Relaxed surfaces of LiCrO2 (Pnma)

Miller indices refer to the conventional cell with roughly a = 9.4 Å, b = 2.9 Å, c = 4.9 Å. A slab's termination, or an adsorbate's site, needn't be the most stable one. Unless it was free, the lattice is the bulk crystal's, which may come from another functional.

A (101) slab (24 Cr, 24 Li and 48 O atoms), relaxed in r2SCAN:
96
Lattice="5.7197 0 0 0.0096 10.7557 0 0 0 27.6628" pbc="T T F"
Li 2.155 8.365 7.388
Li 5.015 8.365 7.388
Li 0.731 5.01 8.006
Li 3.591 5.01 8.006
O 2.146 6.588 7.994
O 5.006 6.588 7.994
O 2.131 3.513 8.398
O 4.991 3.513 8.398
O 0.729 9.038 8.419
O 3.589 9.038 8.419
Cr 0.701 2.14 8.692
Cr 3.561 2.14 8.692
O 2.132 0.856 8.824
O 4.991 0.856 8.824
Cr 0.714 7.166 9.21
Cr 3.573 7.166 9.21
Cr 2.159 9.782 9.634
Cr 5.019 9.782 9.634
O 0.733 5.399 10.131
O 3.593 5.399 10.131
Cr 2.162 4.08 10.35
Cr 5.022 4.08 10.35
O 2.145 7.921 10.417
O 5.005 7.921 10.417
O 0.73 2.671 10.518
O 3.59 2.671 10.518
Li 2.14 1.21 10.865
Li 5 1.21 10.865
O 0.733 10.361 10.914
O 3.592 10.361 10.914
Li 2.148 6.297 11.535
Li 5.008 6.297 11.535
Li 0.726 8.436 11.705
Li 3.586 8.436 11.705
O 2.144 4.35 12.334
O 5.004 4.35 12.334
Li 0.726 2.685 12.48
Li 3.586 2.685 12.48
O 2.143 1.282 12.795
O 5.003 1.282 12.795
O 0.731 6.812 12.867
O 3.591 6.812 12.867
Cr 0.721 10.635 12.923
Cr 3.58 10.635 12.923
O 2.148 9.295 13.181
O 5.008 9.295 13.181
Cr 0.715 4.931 13.576
Cr 3.575 4.931 13.576
Cr 2.164 7.501 14.087
Cr 5.023 7.501 14.087
O 0.731 3.137 14.482
O 3.591 3.137 14.482
Cr 2.158 1.798 14.74
Cr 5.018 1.798 14.74
O 2.148 5.621 14.795
O 5.008 5.621 14.795
O 0.726 0.394 14.867
O 3.586 0.394 14.867
Li 2.153 9.747 15.183
Li 5.013 9.747 15.183
O 0.735 8.082 15.329
O 3.595 8.082 15.329
Li 2.153 3.996 15.957
Li 5.013 3.996 15.957
Li 0.731 6.135 16.128
Li 3.59 6.135 16.128
O 2.146 2.071 16.748
O 5.006 2.071 16.748
Li 0.729 0.467 16.798
Li 3.589 0.467 16.798
O 2.149 9.762 17.145
O 5.008 9.762 17.145
O 0.734 4.512 17.246
O 3.593 4.512 17.246
Cr 0.717 8.352 17.312
Cr 3.577 8.352 17.312
O 2.146 7.034 17.532
O 5.005 7.034 17.532
Cr 0.72 2.651 18.028
Cr 3.58 2.651 18.028
Cr 2.165 5.267 18.452
Cr 5.025 5.267 18.452
O 0.738 0.821 18.839
O 3.598 0.821 18.839
Cr 2.178 10.292 18.97
Cr 5.038 10.292 18.97
O 2.15 3.395 19.244
O 5.01 3.395 19.244
O 0.748 8.92 19.264
O 3.608 8.92 19.264
O 0.733 5.845 19.669
O 3.593 5.845 19.669
Li 2.148 7.423 19.657
Li 5.008 7.423 19.657
Li 0.724 4.068 20.274
Li 3.584 4.068 20.274
